Relaxed structures: PtAl with Ni on 2 of 12 Pt sites

The cell and atoms relaxed within their starting symmetry. The learned potential PET-MAD chose the sites of any additives.

The crystal (Al12Ni2Pt10), relaxed in r2SCAN:
24
Lattice="6.8419 -0.001 0.0002 -3.4218 5.9271 0.0002 0.0003 0.0004 8.3783" pbc="T T T"
Al 2.766 2.318 0.423
Al -1.73 4.215 0.426
Al 2.386 5.325 0.426
Pt 3.393 0 1.245
Al 0.009 1.956 1.518
Pt 4.496 2.578 2.383
Pt 1.696 3.713 2.382
Pt -2.76 5.582 2.364
Al 5.157 0.256 3.223
Al 2.329 1.379 3.227
Al -0.647 4.297 3.226
Ni -0.006 1.978 4.059
Al 3.42 3.954 4.288
Pt 4.13 1.59 5.143
Pt 1.019 4.52 5.144
Pt -1.749 5.77 5.174
Al 6.214 0.392 6.035
Al 1.688 2.214 6.029
Al -1.052 3.316 5.997
Pt 3.444 3.978 6.883
Al 3.386 0.005 7.067
Ni 1.031 0.598 7.963
Pt 5.173 1.736 7.958
Pt 0.675 3.52 7.961
